Relaxed structures: Fd-3m YPt2(110) on P63mc AlN(11-20)

2 cells of YPt2(110) on 3 of AlN(11-20), with [1-10] along [1-100]; the film is strained by −0.5% and −2.3% in the plane and +1.5% along its normal. The learned potential PET-MAD placed the film on the substrate, for up to three pairs of terminations. DFT then relaxed up to 6 Å on each side of the interface, with the rest of the substrate held and the rest of the film rigid, and the same atoms of each slab alone.

The interface (72 Al, 72 N, 40 Pt and 20 Y atoms), relaxed in r2SCAN+rVV10:
204
Lattice="0 5.3721 0 -14.9154 0 0 0 0 44.8" pbc="T T F"
N -11.808 0.896 6.584
N -6.837 0.896 6.584
N -1.865 0.896 6.584
N -14.293 4.478 6.585
N -9.321 4.478 6.585
N -4.349 4.478 6.585
Al -10.046 0.734 6.755
Al -5.074 0.734 6.755
Al -0.102 0.734 6.755
Al -12.53 4.64 6.752
Al -7.559 4.64 6.752
Al -2.587 4.64 6.752
N -14.324 1.79 8.105
Al -12.428 1.804 8.067
N -9.353 1.79 8.105
Al -7.456 1.804 8.067
N -4.381 1.79 8.105
Al -2.484 1.804 8.067
N -11.838 3.582 8.103
Al -9.943 3.568 8.066
N -6.867 3.582 8.103
Al -4.971 3.568 8.066
N -1.895 3.582 8.103
Al 0.001 3.568 8.066
N -11.853 0.905 9.66
Al -9.953 0.891 9.679
N -6.881 0.905 9.66
Al -4.981 0.891 9.679
N -1.909 0.905 9.66
Al -0.009 0.891 9.679
N -14.338 4.468 9.66
Al -12.438 4.482 9.678
N -9.366 4.468 9.66
Al -7.466 4.482 9.678
N -4.395 4.468 9.66
Al -2.494 4.482 9.678
N -14.333 1.79 11.213
Al -12.438 1.794 11.215
N -9.361 1.79 11.213
Al -7.466 1.794 11.215
N -4.39 1.79 11.213
Al -2.494 1.794 11.215
N -11.848 3.582 11.212
Al -9.952 3.579 11.214
N -6.876 3.582 11.212
Al -4.98 3.579 11.214
N -1.904 3.582 11.212
Al -0.009 3.579 11.214
N -11.849 0.895 12.761
Al -9.952 0.895 12.761
N -6.878 0.895 12.761
Al -4.98 0.895 12.761
N -1.906 0.895 12.761
Al -0.008 0.895 12.761
N -14.335 4.477 12.761
Al -12.438 4.477 12.761
N -9.364 4.477 12.761
Al -7.466 4.477 12.761
N -4.392 4.477 12.761
Al -2.494 4.477 12.761
N -14.335 1.791 14.312
Al -12.438 1.791 14.312
N -9.364 1.791 14.312
Al -7.466 1.791 14.312
N -4.392 1.791 14.312
Al -2.494 1.791 14.312
N -11.849 3.581 14.312
Al -9.952 3.581 14.312
N -6.878 3.581 14.312
Al -4.98 3.581 14.312
N -1.906 3.581 14.312
Al -0.008 3.581 14.312
N -11.849 0.895 15.863
Al -9.952 0.895 15.863
N -6.878 0.895 15.863
Al -4.98 0.895 15.863
N -1.906 0.895 15.863
Al -0.008 0.895 15.863
N -14.335 4.477 15.863
Al -12.438 4.477 15.863
N -9.364 4.477 15.863
Al -7.466 4.477 15.863
N -4.392 4.477 15.863
Al -2.494 4.477 15.863
N -14.335 1.791 17.413
Al -12.438 1.791 17.413
N -9.364 1.791 17.413
Al -7.466 1.791 17.413
N -4.392 1.791 17.413
Al -2.494 1.791 17.413
N -11.849 3.581 17.413
Al -9.952 3.581 17.413
N -6.878 3.581 17.413
Al -4.98 3.581 17.413
N -1.906 3.581 17.413
Al -0.008 3.581 17.413
N -11.846 0.898 18.955
Al -9.95 0.896 18.959
N -6.88 0.891 18.975
Al -4.983 0.892 18.974
N -1.919 0.899 18.973
Al -0.02 0.9 18.961
N -14.338 4.482 18.975
Al -12.441 4.481 18.974
N -9.376 4.474 18.973
Al -7.478 4.473 18.961
N -4.389 4.475 18.955
Al -2.492 4.477 18.959
N -14.345 1.799 20.498
Al -12.456 1.803 20.477
N -9.358 1.791 20.503
Al -7.46 1.78 20.542
Al -2.508 1.798 20.528
Al -9.966 3.576 20.528
N -6.888 3.575 20.499
Al -4.998 3.57 20.477
N -1.9 3.582 20.503
Al -0.003 3.594 20.542
N -4.413 1.778 20.551
N -11.871 3.596 20.552
N -11.838 0.905 22.013
Al -9.956 0.891 22.032
N -4.381 4.47 22.013
Al -2.499 4.484 22.032
N -6.893 0.862 22.123
Al -4.991 0.862 22.138
N -1.91 0.893 22.077
Al -0.025 0.916 22.064
N -14.35 4.513 22.123
Al -12.449 4.513 22.138
N -9.367 4.482 22.077
Al -7.483 4.459 22.065
Al -12.485 1.942 23.39
Al -5.027 3.434 23.39
N -14.31 1.942 23.46
N -6.853 3.433 23.461
N -9.441 1.78 23.569
N -1.984 3.596 23.568
Al -7.567 1.737 23.683
N -4.318 1.738 23.687
Al -2.432 1.784 23.651
N -11.776 3.637 23.688
Al -9.889 3.593 23.651
Al -0.109 3.638 23.683
Pt -13.581 1.016 25.335
Pt -6.122 4.361 25.337
Y -10.326 1.035 25.491
Y -2.868 4.344 25.49
Pt -1.326 1.188 25.904
Y -4.922 1.705 25.949
Y -12.382 3.673 25.949
Pt -8.782 4.194 25.903
Pt -7.731 1.525 26.248
Pt -0.272 3.858 26.248
Pt -9.834 2.671 27.748
Pt -2.375 2.714 27.749
Pt -13.771 0.19 27.756
Pt -6.314 5.194 27.755
Y -9.136 -0.001 28.798
Y -1.679 0.014 28.797
Y -7.028 2.65 28.919
Y -14.487 2.735 28.921
Pt -4.358 1.305 28.99
Pt -11.814 4.082 28.988
Pt -11.818 1.388 29.11
Pt -4.359 3.998 29.108
Pt -6.249 0.03 30.391
Pt -9.979 2.727 30.442
Pt -2.522 2.66 30.443
Pt -13.706 5.353 30.392
Y -10.873 0.004 31.76
Y -3.415 0.004 31.76
Pt -8.089 1.347 31.757
Pt -0.632 1.347 31.757
Y -12.762 2.693 31.759
Y -5.305 2.693 31.759
Pt -8.086 4.034 31.76
Pt -0.628 4.034 31.76
Pt -13.643 0.011 33.048
Pt -6.185 0.011 33.048
Pt -9.895 2.692 33.194
Pt -2.437 2.692 33.194
Y -9.076 0.001 34.448
Y -1.618 0.001 34.448
Pt -11.804 1.341 34.445
Pt -4.346 1.341 34.445
Y -14.601 2.688 34.436
Y -7.143 2.688 34.436
Pt -11.822 4.022 34.437
Pt -4.364 4.022 34.437
Pt -13.731 0.005 35.717
Pt -6.273 0.005 35.717
Pt -10.355 2.697 36.24
Pt -2.898 2.697 36.24
Pt -8.191 1.366 36.937
Pt -0.734 1.366 36.937
Pt -8.193 4.025 36.939
Pt -0.735 4.025 36.939
Y -10.852 0.008 37.286
Y -3.394 0.008 37.286
Y -13.016 2.696 37.417
Y -5.558 2.696 37.417
Pt -13.409 0.009 38.313
Pt -5.952 0.009 38.313

The strained slab of Fd-3m YPt2(110) alone (40 Pt and 20 Y atoms), relaxed in r2SCAN+rVV10:
60
Lattice="0 5.3721 0 -14.9154 0 0 0 0 26.88" pbc="T T F"
Pt -13.584 0.026 6.878
Pt -6.127 0.026 6.878
Y -13.164 2.712 7.788
Y -5.706 2.712 7.788
Y -11.035 0.026 7.954
Y -3.578 0.026 7.954
Pt -8.348 1.383 8.277
Pt -0.89 1.383 8.277
Pt -8.348 4.041 8.278
Pt -0.891 4.041 8.278
Pt -10.526 2.712 8.935
Pt -3.069 2.712 8.935
Pt -13.872 0.027 9.463
Pt -6.414 0.027 9.463
Y -9.207 0.022 10.776
Y -1.75 0.022 10.776
Pt -11.942 1.361 10.76
Pt -4.485 1.361 10.76
Y -14.726 2.708 10.769
Y -7.268 2.708 10.769
Pt -11.957 4.043 10.761
Pt -4.499 4.043 10.761
Pt -10.029 2.713 12.021
Pt -2.571 2.713 12.021
Pt -13.813 0.026 12.108
Pt -6.355 0.026 12.108
Y -11.011 0.022 13.474
Y -3.553 0.022 13.474
Pt -8.228 1.365 13.47
Pt -0.77 1.365 13.47
Y -12.901 2.712 13.473
Y -5.443 2.712 13.473
Pt -8.224 4.053 13.474
Pt -0.766 4.053 13.474
Pt -13.781 0.029 14.762
Pt -6.323 0.029 14.762
Pt -10.033 2.71 14.908
Pt -2.575 2.71 14.908
Y -14.739 2.706 16.149
Y -7.281 2.706 16.149
Y -9.214 0.02 16.162
Y -1.756 0.02 16.162
Pt -11.942 1.36 16.158
Pt -4.484 1.36 16.158
Pt -11.96 4.04 16.151
Pt -4.503 4.04 16.151
Pt -13.869 0.024 17.431
Pt -6.412 0.024 17.431
Pt -10.493 2.715 17.953
Pt -3.036 2.715 17.953
Pt -8.329 1.384 18.651
Pt -0.872 1.384 18.651
Pt -8.331 4.044 18.653
Pt -0.874 4.044 18.653
Y -10.99 0.027 19
Y -3.532 0.027 19
Y -13.154 2.714 19.13
Y -5.696 2.714 19.13
Pt -13.548 0.027 20.027
Pt -6.09 0.027 20.027

The interface (72 Al, 72 N, 40 Pt and 20 Y atoms), relaxed in r2SCAN+rVV10:
204
Lattice="0 5.3721 0 -14.9154 0 0 0 0 44.8" pbc="T T F"
N -11.808 0.896 6.796
N -6.837 0.896 6.796
N -1.865 0.896 6.796
N -14.293 4.478 6.797
N -9.321 4.478 6.797
N -4.349 4.478 6.797
Al -10.046 0.734 6.967
Al -5.074 0.734 6.967
Al -0.102 0.734 6.967
Al -12.53 4.64 6.964
Al -7.559 4.64 6.964
Al -2.587 4.64 6.964
N -14.324 1.79 8.317
Al -12.428 1.804 8.279
N -9.353 1.79 8.317
Al -7.456 1.804 8.279
N -4.381 1.79 8.317
Al -2.484 1.804 8.279
N -11.838 3.582 8.315
Al -9.943 3.568 8.278
N -6.867 3.582 8.315
Al -4.971 3.568 8.278
N -1.895 3.582 8.315
Al 0.001 3.568 8.278
N -11.853 0.905 9.872
Al -9.953 0.891 9.891
N -6.881 0.905 9.872
Al -4.981 0.891 9.891
N -1.909 0.905 9.872
Al -0.009 0.891 9.891
N -14.338 4.468 9.871
Al -12.438 4.482 9.89
N -9.366 4.468 9.871
Al -7.466 4.482 9.89
N -4.395 4.468 9.871
Al -2.494 4.482 9.89
N -14.333 1.79 11.424
Al -12.438 1.794 11.427
N -9.361 1.79 11.424
Al -7.466 1.794 11.427
N -4.39 1.79 11.424
Al -2.494 1.794 11.427
N -11.848 3.582 11.424
Al -9.952 3.579 11.426
N -6.876 3.582 11.424
Al -4.98 3.579 11.426
N -1.904 3.582 11.424
Al -0.009 3.579 11.426
N -11.849 0.895 12.973
Al -9.952 0.895 12.973
N -6.878 0.895 12.973
Al -4.98 0.895 12.973
N -1.906 0.895 12.973
Al -0.008 0.895 12.973
N -14.335 4.477 12.973
Al -12.438 4.477 12.973
N -9.364 4.477 12.973
Al -7.466 4.477 12.973
N -4.392 4.477 12.973
Al -2.494 4.477 12.973
N -14.335 1.791 14.524
Al -12.438 1.791 14.524
N -9.364 1.791 14.524
Al -7.466 1.791 14.524
N -4.392 1.791 14.524
Al -2.494 1.791 14.524
N -11.849 3.581 14.524
Al -9.952 3.581 14.524
N -6.878 3.581 14.524
Al -4.98 3.581 14.524
N -1.906 3.581 14.524
Al -0.008 3.581 14.524
N -11.849 0.895 16.075
Al -9.952 0.895 16.075
N -6.878 0.895 16.075
Al -4.98 0.895 16.075
N -1.906 0.895 16.075
Al -0.008 0.895 16.075
N -14.335 4.477 16.075
Al -12.438 4.477 16.075
N -9.364 4.477 16.075
Al -7.466 4.477 16.075
N -4.392 4.477 16.075
Al -2.494 4.477 16.075
N -14.335 1.791 17.625
Al -12.438 1.791 17.625
N -9.364 1.791 17.625
Al -7.466 1.791 17.625
N -4.392 1.791 17.625
Al -2.494 1.791 17.625
N -11.849 3.581 17.625
Al -9.952 3.581 17.625
N -6.878 3.581 17.625
Al -4.98 3.581 17.625
N -1.906 3.581 17.625
Al -0.008 3.581 17.625
N -11.853 0.878 19.155
Al -9.956 0.897 19.167
N -6.879 0.919 19.198
Al -4.981 0.911 19.181
N -1.911 0.891 19.184
Al -0.013 0.876 19.186
N -14.336 4.453 19.198
Al -12.439 4.461 19.18
N -9.369 4.48 19.184
Al -7.471 4.496 19.187
N -4.396 4.493 19.156
Al -2.498 4.474 19.167
Al -12.446 1.756 20.701
N -9.361 1.807 20.69
N -4.401 1.828 20.721
Al -2.495 1.784 20.749
N -11.858 3.544 20.721
Al -9.953 3.587 20.749
Al -4.988 3.616 20.702
N -1.904 3.565 20.691
N -14.343 1.735 20.76
Al -7.477 1.839 20.752
Al -0.019 3.533 20.751
N -6.885 3.637 20.76
N -11.82 0.791 22.183
Al -9.932 0.902 22.236
Al -2.474 4.469 22.237
N -4.362 4.58 22.184
Al -14.908 0.81 22.335
N -1.889 0.865 22.314
Al -5.03 0.967 22.281
Al -12.488 4.404 22.28
N -9.347 4.507 22.314
Al -7.451 4.561 22.335
N -6.916 0.995 22.361
N -14.374 4.376 22.361
N -9.379 1.939 23.648
N -1.92 3.432 23.648
Al -12.286 1.67 23.709
Al -4.83 3.7 23.709
Al -2.611 1.734 23.831
N -4.474 1.858 23.792
N -11.932 3.513 23.791
Al -10.069 3.638 23.831
N -14.181 1.629 23.878
Al -7.553 2.026 23.897
Al -0.094 3.344 23.896
N -6.724 3.741 23.878
Pt -10.287 1.256 25.503
Pt -2.825 4.111 25.507
Y -14.551 0.644 25.894
Y -7.092 4.722 25.898
Y -4.966 2.045 26.006
Y -12.424 3.322 26.005
Pt -2.284 1.387 26.351
Pt -9.741 3.977 26.353
Pt -7.854 2.05 26.595
Pt -0.395 3.314 26.6
Pt -11.698 0.268 27.389
Pt -4.241 5.099 27.39
Pt -13.74 1.578 28.522
Pt -6.278 3.784 28.526
Pt -6.295 1.134 28.62
Pt -13.748 4.229 28.622
Y -8.996 0.068 28.703
Y -1.536 5.298 28.701
Y -3.465 2.619 28.836
Y -10.925 2.747 28.836
Pt -8.167 2.655 29.946
Pt -0.709 2.712 29.946
Pt -11.986 0.092 30.081
Pt -4.529 5.281 30.081
Pt -10.044 1.34 31.388
Pt -2.586 1.34 31.388
Y -12.831 2.682 31.388
Y -5.373 2.682 31.388
Pt -10.048 4.025 31.384
Pt -2.59 4.025 31.384
Y -14.721 5.371 31.386
Y -7.263 5.371 31.386
Pt -8.183 2.687 32.756
Pt -0.725 2.687 32.756
Pt -11.909 5.369 32.756
Pt -4.451 5.369 32.756
Pt -13.774 1.343 34.119
Pt -6.317 1.343 34.119
Y -11.007 2.685 34.12
Y -3.549 2.685 34.12
Pt -13.775 4.03 34.12
Pt -6.317 4.03 34.12
Y -9.086 5.37 34.122
Y -1.628 5.37 34.122
Pt -8.227 2.685 35.411
Pt -0.769 2.685 35.411
Pt -11.866 5.37 35.415
Pt -4.408 5.37 35.415
Pt -10.043 1.34 36.797
Pt -2.585 1.34 36.797
Pt -10.047 4.025 36.799
Pt -2.59 4.025 36.799
Y -12.699 2.681 37.07
Y -5.241 2.681 37.07
Y -14.853 5.367 37.07
Y -7.395 5.367 37.07
Pt -7.849 2.682 38.026
Pt -0.392 2.682 38.026
Pt -12.247 5.371 38.029
Pt -4.789 5.371 38.029

The strained slab of Fd-3m YPt2(110) alone (40 Pt and 20 Y atoms), relaxed in r2SCAN+rVV10:
60
Lattice="0 5.3721 0 -14.9154 0 0 0 0 25.6" pbc="T T F"
Y -7.458 0.007 6.809
Y 0 0.006 6.808
Y -12.735 2.692 6.811
Y -5.277 2.692 6.812
Pt -10.067 1.322 7.119
Pt -2.609 1.321 7.119
Pt -10.124 4.008 7.118
Pt -2.667 4.007 7.118
Pt -12.242 0.029 7.801
Pt -4.784 0.03 7.802
Pt -7.952 2.717 7.812
Pt -0.494 2.717 7.81
Pt -13.994 1.133 9.466
Pt -6.54 1.128 9.467
Pt -13.646 3.819 9.467
Pt -6.185 3.814 9.468
Y -11.005 2.607 9.562
Y -3.546 2.607 9.562
Y -9.181 5.293 9.561
Y -1.722 5.294 9.561
Pt -11.96 0.019 10.791
Pt -4.502 0.019 10.791
Pt -8.223 2.704 10.791
Pt -0.765 2.704 10.791
Pt -10.089 1.339 12.182
Pt -2.631 1.339 12.182
Y -12.876 2.68 12.182
Y -5.418 2.68 12.182
Pt -10.093 4.023 12.179
Pt -2.635 4.023 12.179
Y -14.766 5.369 12.181
Y -7.308 5.369 12.181
Pt -8.228 2.685 13.551
Pt -0.77 2.685 13.551
Pt -11.954 5.368 13.551
Pt -4.496 5.368 13.551
Pt -13.819 1.341 14.914
Pt -6.362 1.341 14.914
Y -11.052 2.683 14.915
Y -3.594 2.683 14.915
Pt -13.82 4.028 14.915
Pt -6.362 4.028 14.915
Y -9.131 5.368 14.917
Y -1.673 5.368 14.917
Pt -8.272 2.683 16.206
Pt -0.814 2.683 16.206
Pt -11.911 5.368 16.21
Pt -4.453 5.368 16.21
Pt -10.088 1.338 17.592
Pt -2.63 1.338 17.592
Pt -10.092 4.024 17.594
Pt -2.635 4.024 17.594
Y -12.744 2.68 17.864
Y -5.286 2.68 17.864
Y -14.898 5.366 17.865
Y -7.44 5.366 17.865
Pt -7.894 2.68 18.821
Pt -0.437 2.68 18.821
Pt -12.292 5.37 18.824
Pt -4.834 5.37 18.824

The interface (72 Al, 72 N, 40 Pt and 20 Y atoms), relaxed in r2SCAN+rVV10:
204
Lattice="0 5.3721 0 -14.9154 0 0 0 0 44.8" pbc="T T F"
N -11.808 0.896 6.982
N -6.837 0.896 6.982
N -1.865 0.896 6.982
N -14.293 4.478 6.983
N -9.321 4.478 6.983
N -4.349 4.478 6.983
Al -10.046 0.734 7.153
Al -5.074 0.734 7.153
Al -0.102 0.734 7.153
Al -12.53 4.64 7.15
Al -7.559 4.64 7.15
Al -2.587 4.64 7.15
N -14.324 1.79 8.503
Al -12.428 1.804 8.465
N -9.353 1.79 8.503
Al -7.456 1.804 8.465
N -4.381 1.79 8.503
Al -2.484 1.804 8.465
N -11.838 3.582 8.501
Al -9.943 3.568 8.464
N -6.867 3.582 8.501
Al -4.971 3.568 8.464
N -1.895 3.582 8.501
Al 0.001 3.568 8.464
N -11.853 0.905 10.058
Al -9.953 0.891 10.077
N -6.881 0.905 10.058
Al -4.981 0.891 10.077
N -1.909 0.905 10.058
Al -0.009 0.891 10.077
N -14.338 4.468 10.057
Al -12.438 4.482 10.076
N -9.366 4.468 10.057
Al -7.466 4.482 10.076
N -4.395 4.468 10.057
Al -2.494 4.482 10.076
N -14.333 1.79 11.61
Al -12.438 1.794 11.613
N -9.361 1.79 11.61
Al -7.466 1.794 11.613
N -4.39 1.79 11.61
Al -2.494 1.794 11.613
N -11.848 3.582 11.61
Al -9.952 3.579 11.612
N -6.876 3.582 11.61
Al -4.98 3.579 11.612
N -1.904 3.582 11.61
Al -0.009 3.579 11.612
N -11.849 0.895 13.159
Al -9.952 0.895 13.159
N -6.878 0.895 13.159
Al -4.98 0.895 13.159
N -1.906 0.895 13.159
Al -0.008 0.895 13.159
N -14.335 4.477 13.159
Al -12.438 4.477 13.159
N -9.364 4.477 13.159
Al -7.466 4.477 13.159
N -4.392 4.477 13.159
Al -2.494 4.477 13.159
N -14.335 1.791 14.71
Al -12.438 1.791 14.71
N -9.364 1.791 14.71
Al -7.466 1.791 14.71
N -4.392 1.791 14.71
Al -2.494 1.791 14.71
N -11.849 3.581 14.71
Al -9.952 3.581 14.71
N -6.878 3.581 14.71
Al -4.98 3.581 14.71
N -1.906 3.581 14.71
Al -0.008 3.581 14.71
N -11.849 0.895 16.26
Al -9.952 0.895 16.26
N -6.878 0.895 16.26
Al -4.98 0.895 16.26
N -1.906 0.895 16.26
Al -0.008 0.895 16.26
N -14.335 4.477 16.26
Al -12.438 4.477 16.26
N -9.364 4.477 16.26
Al -7.466 4.477 16.26
N -4.392 4.477 16.26
Al -2.494 4.477 16.26
N -14.335 1.791 17.811
Al -12.438 1.791 17.811
N -9.364 1.791 17.811
Al -7.466 1.791 17.811
N -4.392 1.791 17.811
Al -2.494 1.791 17.811
N -11.849 3.581 17.811
Al -9.952 3.581 17.811
N -6.878 3.581 17.811
Al -4.98 3.581 17.811
N -1.906 3.581 17.811
Al -0.008 3.581 17.811
N -11.853 0.891 19.357
Al -9.957 0.888 19.361
N -6.871 0.886 19.352
Al -4.973 0.902 19.38
N -1.915 0.905 19.374
Al -0.016 0.9 19.359
N -14.329 4.486 19.352
Al -12.43 4.47 19.38
N -9.373 4.467 19.375
Al -7.474 4.472 19.359
N -4.395 4.481 19.357
Al -2.5 4.484 19.36
N -14.351 1.803 20.902
Al -12.454 1.778 20.906
N -9.361 1.766 20.905
Al -7.466 1.775 20.888
N -4.395 1.808 20.944
Al -2.497 1.816 20.936
N -11.853 3.564 20.945
Al -9.954 3.557 20.938
N -6.894 3.569 20.902
Al -4.997 3.594 20.906
N -1.903 3.605 20.904
Al -0.008 3.597 20.887
N -6.845 0.846 22.435
N -11.863 0.856 22.428
N -14.303 4.525 22.435
N -4.404 4.517 22.427
Al -9.987 0.871 22.468
Al -4.951 0.936 22.548
N -1.91 0.906 22.501
Al -0.026 0.912 22.462
Al -12.409 4.436 22.549
N -9.368 4.466 22.503
Al -7.484 4.46 22.463
Al -2.529 4.502 22.466
Al -7.59 1.807 23.787
Al -0.132 3.565 23.787
N -9.379 1.789 23.924
N -14.299 1.875 23.901
N -6.839 3.496 23.901
N -1.922 3.584 23.923
Al -12.452 1.727 23.978
Al -4.993 3.645 23.977
N -4.328 1.85 24.116
Al -2.468 1.843 24.054
N -11.787 3.522 24.115
Al -9.926 3.529 24.059
Pt -11.258 0.184 25.621
Pt -3.796 5.188 25.619
Pt -14.516 2.601 25.926
Pt -7.058 2.772 25.925
Y -4.333 2.511 26.586
Y -11.79 2.858 26.588
Pt -1.761 1.293 26.881
Pt -9.225 4.078 26.874
Y -6.425 0.002 26.988
Y -13.885 5.367 26.984
Pt -9.23 1.379 27.082
Pt -1.782 3.99 27.081
Pt -3.628 0.018 28.357
Pt -11.086 5.362 28.357
Pt -14.899 2.651 28.467
Pt -7.444 2.739 28.467
Y -8.322 0.021 29.729
Pt -13.048 1.234 29.74
Pt -5.496 1.406 29.723
Y -10.255 2.674 29.67
Y -2.803 2.689 29.669
Pt -12.921 3.933 29.729
Pt -5.558 4.103 29.745
Y -0.867 5.344 29.728
Pt -11.117 0.008 31.105
Pt -3.66 0.008 31.105
Pt -14.844 2.69 31.106
Pt -7.386 2.69 31.106
Y -13.927 0.006 32.475
Y -6.469 0.006 32.475
Pt -9.25 1.347 32.476
Pt -1.793 1.347 32.476
Y -12.037 2.689 32.476
Y -4.579 2.689 32.476
Pt -9.254 4.032 32.473
Pt -1.796 4.032 32.473
Pt -11.108 0.006 33.855
Pt -3.65 0.006 33.855
Pt -14.851 2.696 33.852
Pt -7.393 2.696 33.852
Y -8.313 0 35.082
Y -0.855 0 35.082
Y -10.194 2.686 35.08
Y -2.737 2.686 35.08
Pt -12.993 1.333 35.165
Pt -5.536 1.333 35.165
Pt -12.969 4.019 35.168
Pt -5.511 4.019 35.168
Pt -11.423 0.009 36.889
Pt -3.965 0.009 36.889
Pt -14.558 2.692 36.872
Pt -7.1 2.692 36.872
Pt -9.258 1.351 37.503
Pt -1.8 1.351 37.503
Pt -9.258 4.036 37.502
Pt -1.8 4.036 37.502
Y -14.076 0.005 37.867
Y -6.619 0.005 37.867
Y -11.899 2.694 37.865
Y -4.442 2.694 37.865

The strained slab of Fd-3m YPt2(110) alone (40 Pt and 20 Y atoms), relaxed in r2SCAN+rVV10:
60
Lattice="0 5.3721 0 -14.9154 0 0 0 0 25.6" pbc="T T F"
Pt -11.527 0.002 6.782
Pt -4.07 0.001 6.782
Pt -14.553 2.688 6.781
Pt -7.095 2.688 6.781
Y -14.11 0.002 7.8
Y -6.652 0.002 7.8
Y -11.971 2.687 7.803
Y -4.514 2.687 7.804
Pt -9.309 1.347 7.971
Pt -1.852 1.347 7.972
Pt -9.313 4.032 7.971
Pt -1.854 4.033 7.971
Pt -11.094 0.006 9.384
Pt -3.637 0.005 9.384
Pt -7.527 2.693 9.384
Pt -0.07 2.693 9.384
Pt -13.056 1.326 10.661
Pt -5.593 1.333 10.66
Y -10.278 2.684 10.686
Y -2.821 2.685 10.686
Pt -13.023 4.012 10.664
Pt -5.57 4.019 10.665
Y -8.342 5.371 10.684
Y -0.885 5.369 10.684
Pt -11.176 0.007 12.054
Pt -3.718 0.007 12.054
Pt -14.902 2.69 12.055
Pt -7.445 2.69 12.055
Y -13.985 0.006 13.424
Y -6.527 0.006 13.424
Pt -9.309 1.347 13.425
Pt -1.851 1.347 13.425
Y -12.095 2.688 13.425
Y -4.638 2.688 13.425
Pt -9.312 4.031 13.422
Pt -1.854 4.031 13.422
Pt -11.166 0.006 14.804
Pt -3.708 0.006 14.804
Pt -14.909 2.695 14.801
Pt -7.452 2.695 14.801
Y -8.371 0 16.031
Y -0.913 0 16.031
Y -10.253 2.686 16.029
Y -2.795 2.686 16.029
Pt -13.052 1.333 16.114
Pt -5.594 1.333 16.114
Pt -13.027 4.019 16.117
Pt -5.569 4.019 16.117
Pt -11.481 0.009 17.839
Pt -4.023 0.009 17.839
Pt -14.616 2.691 17.822
Pt -7.158 2.691 17.822
Pt -9.316 1.351 18.453
Pt -1.858 1.351 18.453
Pt -9.316 4.036 18.451
Pt -1.859 4.036 18.451
Y -14.134 0.005 18.816
Y -6.677 0.005 18.816
Y -11.958 2.694 18.814
Y -4.5 2.694 18.814
